Relaxed point defects in Ca2Ta2O7 (P21)

Each is one defect in a periodic cell, named by the atoms that it adds and removes. Nearby atoms may have rearranged, and its site needn't be the most stable one. Unless it was free, the lattice is the bulk crystal's, which may come from another functional.

One interstitial H atom (Ca16HO56Ta16, charge +1), loosely relaxed in r2SCAN:
89
Lattice="7.6785 -5.4821 -0.0018 7.6785 5.4821 -0.0018 -1.9325 0 13.3515" pbc="T T T"
H 3.968 1.408 0.189
Ca 0.951 -0.135 0.835
O 3.239 1.234 0.835
Ca 8.595 -0.104 0.875
O 10.715 1.204 0.87
O 6.511 -4.412 0.984
O 6.449 1.082 1.007
Ca 12.405 -0.481 1.196
O 6.913 3.771 1.244
O 6.935 -1.725 1.295
Ca 4.806 -0.618 1.435
O 2.615 -1.55 1.547
O 10.27 -1.518 1.573
Ta 6.747 -3.227 2.389
Ta 6.723 2.31 2.38
Ta 10.505 2.318 2.375
O 8.684 -3.752 2.526
Ta 10.52 -3.068 2.456
O 8.618 1.782 2.628
O 4.801 -2.788 2.657
O 4.786 2.736 2.676
O 3.311 0.612 3.713
O 6.273 0.625 3.743
O 10.97 0.622 3.73
O 6.306 -4.835 3.754
O 6.975 -2.194 4.238
O 6.933 3.296 4.241
O 2.666 -2.22 4.295
O 10.327 -2.23 4.282
Ca 4.787 -3.301 5.036
Ca 4.798 2.174 5.062
Ta 2.89 -0.497 5.158
Ta 6.698 -0.505 5.17
Ta 10.57 -0.469 5.193
Ta 6.698 4.98 5.183
O 0.955 -0.106 5.263
O 8.632 -0.107 5.263
Ca 8.63 -3.219 5.535
O 4.797 -1.007 5.526
O 12.468 -1.005 5.524
Ca 8.627 2.264 5.484
O 3.201 1.024 6.45
O 6.374 1.034 6.447
O 10.891 1.028 6.445
O 6.365 -4.447 6.457
O 7.034 -1.711 6.927
O 10.21 -1.711 6.931
O 7.041 3.771 6.905
O 2.547 -1.711 6.95
O 8.618 -3.744 7.845
O 8.625 1.745 7.833
Ca 4.756 -0.474 7.877
Ca 12.453 -0.481 7.886
O 4.778 -2.838 8.149
O 4.78 2.638 8.12
Ta 6.702 -3.241 8.187
Ta 2.849 2.235 8.211
Ta 6.717 2.239 8.177
Ta 10.516 2.26 8.234
Ca 0.954 -0.56 8.319
Ca 8.628 -0.555 8.325
O 6.47 -4.937 9.103
O 3.076 0.544 9.118
O 6.48 0.536 9.102
O 10.737 0.518 9.082
O 7.123 3.371 9.609
O 7.16 -2.154 9.665
O 10.058 -2.16 9.674
O 2.427 -2.127 9.69
O 12.444 -0.969 10.709
O 0.929 -0.032 10.655
O 8.609 -0.032 10.706
O 4.753 -0.899 10.751
Ta 2.858 -0.402 11.049
Ta 6.652 -0.385 10.979
Ta 10.567 -0.386 10.997
Ta 6.663 5.022 10.955
Ca 8.556 -3.102 11.543
O 2.973 1.205 11.943
O 10.802 1.186 11.88
O 6.497 -4.436 12.042
O 6.471 1.076 12.102
Ca 8.675 2.258 12.118
O 6.899 -1.619 12.355
O 6.904 3.832 12.362
Ca 4.806 -2.847 12.487
O 2.682 -1.532 12.536
O 10.328 -1.545 12.464
Ca 4.743 2.629 12.474

One interstitial H atom (Ca16HO56Ta16, atomic moments summing to 0.5 μB), loosely relaxed in r2SCAN:
89
Lattice="7.6785 -5.4821 -0.0018 7.6785 5.4821 -0.0018 -1.9325 0 13.3515" pbc="T T T"
Ca 8.63 -0.141 0.844
Ca 0.951 -0.141 0.876
O 3.048 1.183 0.88
O 10.721 1.183 0.875
O 6.512 -4.424 1.003
O 6.516 1.063 1.014
O 6.91 -1.741 1.248
Ca 4.738 -0.517 1.249
Ca 12.412 -0.52 1.251
O 6.922 3.759 1.262
O 2.613 -1.573 1.527
O 10.292 -1.58 1.504
Ta 6.725 -3.205 2.386
Ta 10.516 -3.165 2.372
Ta 6.727 2.295 2.393
Ta 10.515 2.313 2.376
O 8.628 -3.699 2.663
O 4.789 -2.8 2.671
O 8.629 1.803 2.663
O 4.788 2.705 2.667
H 8.241 -0.641 3.094
O 3.301 0.612 3.728
O 10.965 0.609 3.739
O 6.278 -4.862 3.752
O 6.271 0.633 3.775
O 2.677 -2.223 4.296
O 6.907 -2.208 4.276
O 10.343 -2.216 4.294
O 6.927 3.282 4.256
Ca 4.79 -3.3 5.048
Ca 4.787 2.167 5.048
Ta 2.897 -0.504 5.172
Ta 6.7 -0.506 5.198
Ta 10.579 -0.508 5.187
Ta 6.699 4.977 5.185
O 0.955 -0.118 5.256
O 8.633 -0.105 5.346
Ca 8.64 -3.235 5.485
O 12.475 -1.017 5.549
Ca 8.639 2.268 5.488
O 4.796 -1.003 5.553
O 3.208 1.022 6.446
O 6.379 -4.458 6.457
O 6.362 1.021 6.47
O 10.914 1.021 6.457
O 2.545 -1.721 6.937
O 7.041 -1.722 6.929
O 10.227 -1.723 6.941
O 7.059 3.76 6.913
O 8.635 -3.76 7.829
O 8.636 1.73 7.831
Ca 4.792 -0.487 7.891
Ca 12.472 -0.494 7.902
O 4.798 -2.854 8.141
O 4.795 2.621 8.127
Ta 6.732 -3.253 8.191
Ta 2.858 2.227 8.211
Ta 6.733 2.229 8.187
Ta 10.54 2.229 8.205
Ca 0.971 -0.574 8.334
Ca 8.65 -0.568 8.316
O 6.502 -4.948 9.119
O 3.085 0.509 9.089
O 6.504 0.534 9.114
O 10.76 0.511 9.088
O 7.165 -2.124 9.617
O 7.15 3.364 9.614
O 2.44 -2.145 9.658
O 10.121 -2.149 9.657
O 4.804 -0.985 10.716
O 0.967 -0.052 10.707
O 8.647 -0.054 10.701
O 4.803 4.503 10.708
Ta 6.707 -0.47 10.965
Ta 2.918 -0.445 10.999
Ta 10.595 -0.441 10.997
Ta 6.706 5.016 10.976
O 3.15 1.144 11.863
O 10.824 1.146 11.863
O 6.511 -4.474 12.096
Ca 8.701 -3.271 12.095
O 6.509 1.01 12.079
Ca 8.696 2.212 12.096
O 6.932 -1.686 12.354
O 6.93 3.798 12.364
Ca 4.811 -2.891 12.479
O 2.704 -1.576 12.493
O 10.388 -1.576 12.49
Ca 4.812 2.593 12.485

One interstitial H atom (Ca32HO112Ta32, charge -1), relaxed in r2SCAN:
177
Lattice="7.6785 -10.9643 -0.0018 7.6785 10.9643 -0.0018 -1.9325 0 13.3515" pbc="T T T"
O 3.034 1.214 0.849
Ca 8.599 -5.594 0.857
O 3.025 -4.292 0.851
O 10.708 -4.276 0.869
Ca 0.932 -0.116 0.862
Ca 8.585 -0.138 0.949
O 10.711 1.194 0.881
Ca 8.603 5.354 0.854
O 6.5 -4.409 0.996
O 6.477 1.086 1.006
O 14.174 1.082 0.987
O 6.486 6.57 0.992
O 6.87 -1.728 1.236
Ca 4.71 -0.499 1.227
Ca 12.408 -0.499 1.234
O 6.89 3.786 1.236
Ca 4.715 4.978 1.243
O 6.907 -7.192 1.258
Ca 4.729 -5.979 1.258
O 6.913 9.258 1.259
O 2.591 -1.564 1.497
O 10.294 -1.555 1.504
O 2.569 3.942 1.5
O 10.284 3.932 1.503
Ta 2.823 2.346 2.349
Ta 6.713 -8.666 2.383
Ta 2.821 -3.161 2.351
Ta 6.706 -3.185 2.388
Ta 10.504 -3.146 2.366
Ta 6.691 2.321 2.385
Ta 10.492 2.338 2.366
Ta 6.714 7.783 2.385
O 4.763 -2.788 2.636
O 0.936 1.794 2.634
O 8.601 1.843 2.625
O 4.756 2.786 2.632
O 8.613 7.26 2.636
O 8.614 -3.669 2.653
O 12.453 -2.763 2.663
O 12.451 2.705 2.66
H 7.939 -0.578 3.526
O 3.294 -4.862 3.706
O 6.251 -4.898 3.707
O 10.969 -4.847 3.717
O 3.27 0.642 3.674
O 10.913 0.644 3.745
O 13.941 0.638 3.737
O 6.264 6.147 3.749
O 6.136 0.778 3.765
O 6.925 -7.688 4.245
O 6.94 3.345 4.22
O 6.923 8.784 4.239
O 6.814 -2.356 4.322
O 2.648 -2.213 4.255
O 10.323 -2.188 4.294
O 2.653 3.279 4.27
O 10.331 3.281 4.278
Ca 4.771 -3.273 5.044
Ta 6.85 -0.503 4.956
Ca 4.782 2.184 5.049
Ca 12.455 2.184 5.029
Ca 4.767 7.682 5.04
Ta 2.935 -0.493 5.118
Ta 6.684 -5.983 5.16
O 8.625 -5.595 5.238
Ta 10.56 -0.485 5.191
O 0.954 -0.117 5.241
Ta 2.888 4.986 5.16
Ta 6.693 5.008 5.174
Ta 10.568 4.996 5.157
Ta 6.706 10.479 5.171
O 8.632 5.399 5.25
O 4.816 -0.951 5.424
O 4.787 -6.494 5.537
Ca 8.638 -3.252 5.477
O 12.467 -0.989 5.534
Ca 0.965 2.251 5.467
Ca 8.615 2.315 5.503
O 4.792 4.493 5.534
Ca 8.635 7.769 5.468
O 8.676 -0.044 5.59
O 6.38 -9.917 6.442
O 6.369 -4.471 6.444
O 3.211 -4.446 6.434
O 10.879 -4.449 6.434
O 3.193 1.039 6.41
O 6.415 1.083 6.419
O 6.365 6.546 6.445
O 10.958 1.048 6.469
O 7.058 -7.195 6.901
O 2.563 -1.708 6.9
O 7.037 -1.733 6.875
O 10.266 -1.722 6.949
O 2.536 3.775 6.919
O 7.052 3.81 6.894
O 10.22 3.783 6.924
O 7.043 9.27 6.906
Ca 4.853 -0.459 7.745
O 8.636 -3.75 7.817
O 0.956 1.732 7.817
O 8.647 1.781 7.844
O 8.633 7.227 7.807
Ca 4.794 -5.943 7.88
Ca 12.467 -0.483 7.88
Ca 4.797 5 7.883
O 4.806 -8.3 8.129
O 4.792 -2.837 8.099
Ta 6.721 2.221 8.13
O 4.785 2.641 8.082
O 4.795 8.107 8.13
Ta 6.733 -8.713 8.175
Ta 2.861 -3.229 8.188
Ta 6.733 -3.213 8.156
Ta 10.533 -3.242 8.212
Ca 8.628 -0.534 8.237
Ta 2.859 2.233 8.189
Ta 10.551 2.249 8.198
Ta 6.731 7.728 8.176
Ca 8.643 -6.041 8.313
Ca 0.978 -0.557 8.299
Ca 8.644 4.918 8.32
O 3.112 0.508 9.046
O 6.49 -10.408 9.102
O 3.08 -4.944 9.076
O 6.496 -4.922 9.104
O 10.76 0.529 9.079
O 6.485 0.557 9.101
O 3.084 5.991 9.077
O 6.497 6.041 9.109
O 7.161 -7.583 9.606
O 2.428 -2.124 9.636
O 7.149 -2.091 9.593
O 2.438 3.342 9.64
O 7.122 3.391 9.571
O 10.135 3.367 9.647
O 7.153 8.868 9.602
O 10.109 -2.137 9.659
O 4.795 -6.437 10.703
O 8.638 -5.514 10.69
O 4.799 -0.971 10.729
O 12.472 -0.958 10.697
O 0.958 -0.024 10.674
O 8.635 -0.031 10.684
O 4.79 4.507 10.705
O 8.636 5.439 10.692
Ta 2.907 -5.907 10.989
Ta 6.695 -5.918 10.954
Ta -0.979 -0.446 10.955
Ta 2.915 -0.425 10.967
Ta 6.7 -0.449 10.972
Ta 10.578 -0.422 10.979
Ta 6.696 5.008 10.95
Ta 2.906 5.054 10.987
O 3.132 -4.308 11.844
O 3.134 1.172 11.825
O 10.81 1.167 11.849
O 3.137 6.646 11.847
O 6.498 -9.934 12.077
O 6.501 -4.445 12.08
Ca 0.998 -3.256 12.08
Ca 8.688 -3.245 12.09
O 6.5 1.021 12.1
Ca 1 2.235 12.067
Ca 8.681 2.219 12.105
O 6.492 6.495 12.069
O 6.913 -7.139 12.346
O 6.918 9.302 12.347
O 6.927 -1.663 12.363
O 6.921 3.805 12.351
Ca 4.8 -8.347 12.479
Ca 4.795 -2.863 12.476
O 10.379 -1.556 12.479
O 2.678 -1.549 12.466
Ca 4.798 2.603 12.482
O 2.685 3.921 12.481
O 10.378 3.929 12.486
Ca 4.804 8.093 12.477
